Relaxed structures from a DFT study of interstitial O in amorphous InGaZnO4

They can include metastable forms and reference structures, such as a clean host or a free molecule. Learned potentials proposed many of the starting structures, and made any amorphous part.

A periodic cell (Ga24In24O97Zn24, charge -2), relaxed in HSE06:
169
Lattice="12.9318 0 0 0 12.9318 0 0 0 12.9318" pbc="T T T"
O 11.22 1.632 0.106
Zn 2.565 9.733 0.241
Zn 10.964 6.086 0.326
O 0.001 6.26 0.333
In 6.456 7.183 0.326
O 4.282 8.86 0.309
O 7.875 5.637 0.562
O 1.756 11.646 0.572
O 5.448 1.241 0.776
O 2.57 1.35 0.816
Ga 3.326 5.434 0.759
O 0.89 9.11 0.909
Ga 1.651 2.944 0.957
Ga 0.128 10.795 1.087
In 5.454 10.303 1.19
O 4.968 5.92 1.302
In 11.124 3.333 1.408
Ga 0.371 7.532 1.633
Ga 8.618 11.55 1.625
O 8.998 3.194 1.705
O 6.764 8.727 1.736
Zn 10.253 8.544 1.782
O 6.812 11.795 1.894
O 0.105 2.752 1.98
O 2.272 4.409 1.952
Zn 2.436 12.789 2.121
O 10.789 5.311 2.166
In 8.684 5.276 2.436
O 9.736 12.82 2.36
O 9.42 10.141 2.467
O 4.088 11.637 2.453
O 1.739 6.788 2.583
O 11.927 8.021 2.727
In 5.547 0.357 2.753
O 12.645 11.121 2.817
O 9.172 7.331 3.045
Zn 5.289 5.44 3.088
In 9.085 1.625 3.196
O 7.075 1.625 3.347
Zn 10.819 11.475 3.433
O 1.749 0.952 3.513
Ga 1.369 5.055 3.45
In 7.793 8.866 3.521
O 11.058 2.654 3.651
O 7.096 4.899 3.696
Ga 0.118 2.143 3.759
O 2.647 9.288 3.776
Ga 2.818 7.503 3.895
In 11.02 6.573 3.958
O 4.555 6.982 4.033
Zn 0.869 10.131 3.992
Zn 3.068 2.563 4.142
Ga 3.9 10.756 4.145
O 4.633 1.481 4.218
O 4.376 4.125 4.233
O 5.434 9.585 4.18
O 1.363 3.433 4.405
O 12.678 5.406 4.434
In 6.163 3.011 4.618
O 9.501 5.084 4.862
O 2.248 11.488 4.927
O 2.217 5.998 4.975
O 8.18 10.046 5.144
O 5.043 11.945 5.115
O 12.734 0.999 5.184
Ga 10.295 3.378 5.181
O 7.161 7.431 5.197
Ga 1.51 0.247 5.312
O 8.977 2.112 5.276
Ga 5.376 8.131 5.332
O 10.609 11.784 5.279
Ga 7.704 5.624 5.461
Zn 4.088 5.523 5.68
O 0.349 9.459 5.705
Zn 6.495 10.868 5.671
Ga 0.764 5.34 6.012
O 11.101 7.252 5.976
O 6.318 4.621 6.141
O 2.771 1.355 6.151
In 4.708 0.585 6.373
Ga 9.381 10.98 6.375
Zn 11.835 12.716 6.498
O 6.297 1.973 6.566
O 4.297 7.335 6.601
Zn 8.107 1.155 6.654
Ga 12.549 8.165 6.684
Zn 1.617 10.613 6.653
O 10.904 3.75 6.829
O 7.819 12.107 6.773
O 5.962 9.367 6.905
O 0.759 3.914 7.143
In 7.855 8.341 7.083
O 0.858 12.38 7.058
In 10.436 5.737 7.215
O 8.449 6.182 7.218
O 3.594 4.59 7.347
O 0.563 6.65 7.269
O 9.546 9.395 7.345
In 2.454 2.834 7.521
In 5.533 3.69 7.821
O 10.512 11.686 7.92
In 4.288 8.747 8.115
O 2.591 9.922 8.081
O 5.052 12.494 8.213
O 11.834 1.047 8.272
O 4.255 2.111 8.392
In 12.226 3.154 8.399
O 12.392 8.683 8.443
O 8.604 0.973 8.679
In 7.034 12.27 8.733
Zn 2.949 5.765 8.828
Zn 10.83 9.851 8.755
In 0.854 0.077 9.05
Ga 10.31 0.244 8.962
O 11.391 5.224 9.001
O 7.235 7.876 9.008
O 1.357 2.219 9.21
Zn 7.854 6.035 9.239
Zn 12.808 6.595 9.167
O 6.457 4.723 9.291
O 3.023 7.545 9.404
In 1.254 9.351 9.588
Ga 4.448 0.763 9.654
O 0.165 11.152 9.737
O 3.842 4.52 10.045
O 5.058 9.387 10.027
O 7.643 10.797 9.979
O 2.997 12.477 10.148
Zn 7.875 1.972 10.248
O 1.163 5.324 10.225
O 6.262 0.682 10.332
O 11.424 2.955 10.301
Ga 6.872 9.129 10.273
O 9.386 6.217 10.392
O 8.649 3.655 10.575
Ga 10.286 4.548 10.57
O 10.281 9.45 10.59
O 10.347 12.64 10.729
In 2.27 3.465 10.794
Ga 5.45 4.867 10.833
Zn 4.072 10.912 10.794
O 0.19 7.862 10.853
Zn 9.212 10.93 11.147
O 0.34 0.548 11.208
O 3.719 1.738 11.214
O 2.571 9.677 11.215
Zn 12.102 11.839 11.224
In 3.889 7.925 11.301
Zn 9.238 7.83 11.372
O 5.49 6.584 11.467
Ga 12.303 2.111 11.655
Ga 0.983 6.412 11.721
Zn 11.762 8.948 11.82
O 7.503 8.553 11.888
In 2.279 0.237 12.027
O 6.041 3.596 12.036
O 8.089 1.557 12.23
O 0.79 3.144 12.232
O 5.191 11.477 12.327
In 6.625 0.029 12.412
Zn 9.746 0.603 12.47
O 10.503 4.421 12.461
O 2.636 6.625 12.471
In 8.156 3.699 12.641
Ga 4.659 2.506 12.666
O 11.802 10.732 12.732
O 8.573 11.863 12.739
O 3.334 3.8 12.764
O 10.491 7.901 12.93
